Relaxed surfaces of OSc4N3 (P4/mmm)

Miller indices refer to the conventional cell with roughly a = 3.2 Å, c = 9.0 Å. A slab's termination, or an adsorbate's site, needn't be the most stable one. Unless it was free, the lattice is the bulk crystal's, which may come from another functional.

A (001) slab with ScO beyond the crystal's formula (N3O2Sc5), relaxed in r2SCAN:
10
Lattice="3.169 0 0 0 3.169 0 0 0 23.8588" pbc="T T F"
O 0 0 7.454
Sc 1.585 1.585 7.567
N 1.585 1.585 9.617
Sc 0 0 9.766
N 0 0 11.929
Sc 1.585 1.585 11.929
Sc 0 0 14.093
N 1.585 1.585 14.242
Sc 1.585 1.585 16.292
O 0 0 16.405

A (001) slab with NSc6O3 beyond the crystal's formula (N10O6Sc18), relaxed in r2SCAN:
34
Lattice="3.169 0 0 0 6.338 0 0 0 32.8177" pbc="T T F"
O 0 3.176 7.408
O 0 6.331 7.408
Sc 1.585 1.585 7.533
Sc 1.585 4.754 7.537
N 1.585 4.754 9.63
Sc 0 3.242 9.722
Sc 0 6.265 9.722
N 0 0.016 11.911
N 0 3.153 11.911
Sc 1.585 4.754 11.933
Sc 1.585 1.585 12.017
Sc 0 3.184 14.128
Sc 0 6.323 14.128
N 1.585 1.585 14.208
N 1.585 4.754 14.218
O 0 0 16.409
Sc 1.585 1.585 16.409
O 0 3.169 16.409
Sc 1.585 4.754 16.409
N 1.585 1.585 18.599
N 1.585 4.754 18.61
Sc 0 0.015 18.689
Sc 0 3.154 18.689
Sc 1.585 4.754 20.801
Sc 1.585 1.585 20.885
N 0 3.185 20.906
N 0 6.322 20.906
Sc 0 0.073 23.096
Sc 0 3.096 23.096
N 1.585 1.585 23.187
Sc 1.585 1.585 25.281
Sc 1.585 4.754 25.285
O 0 0.007 25.41
O 0 3.162 25.41

A (001) slab with NSc5O2 beyond the crystal's formula (N4O3Sc9), relaxed in r2SCAN:
16
Lattice="3.169 0 0 0 3.169 0 0 0 32.8177" pbc="T T F"
O 0 0 7.447
Sc 1.585 1.585 7.639
Sc 0 0 9.716
N 0 0 11.896
Sc 1.585 1.585 11.996
Sc 0 0 14.141
N 1.585 1.585 14.203
O 0 0 16.409
Sc 1.585 1.585 16.409
N 1.585 1.585 18.614
Sc 0 0 18.676
Sc 1.585 1.585 20.822
N 0 0 20.922
Sc 0 0 23.102
Sc 1.585 1.585 25.179
O 0 0 25.371
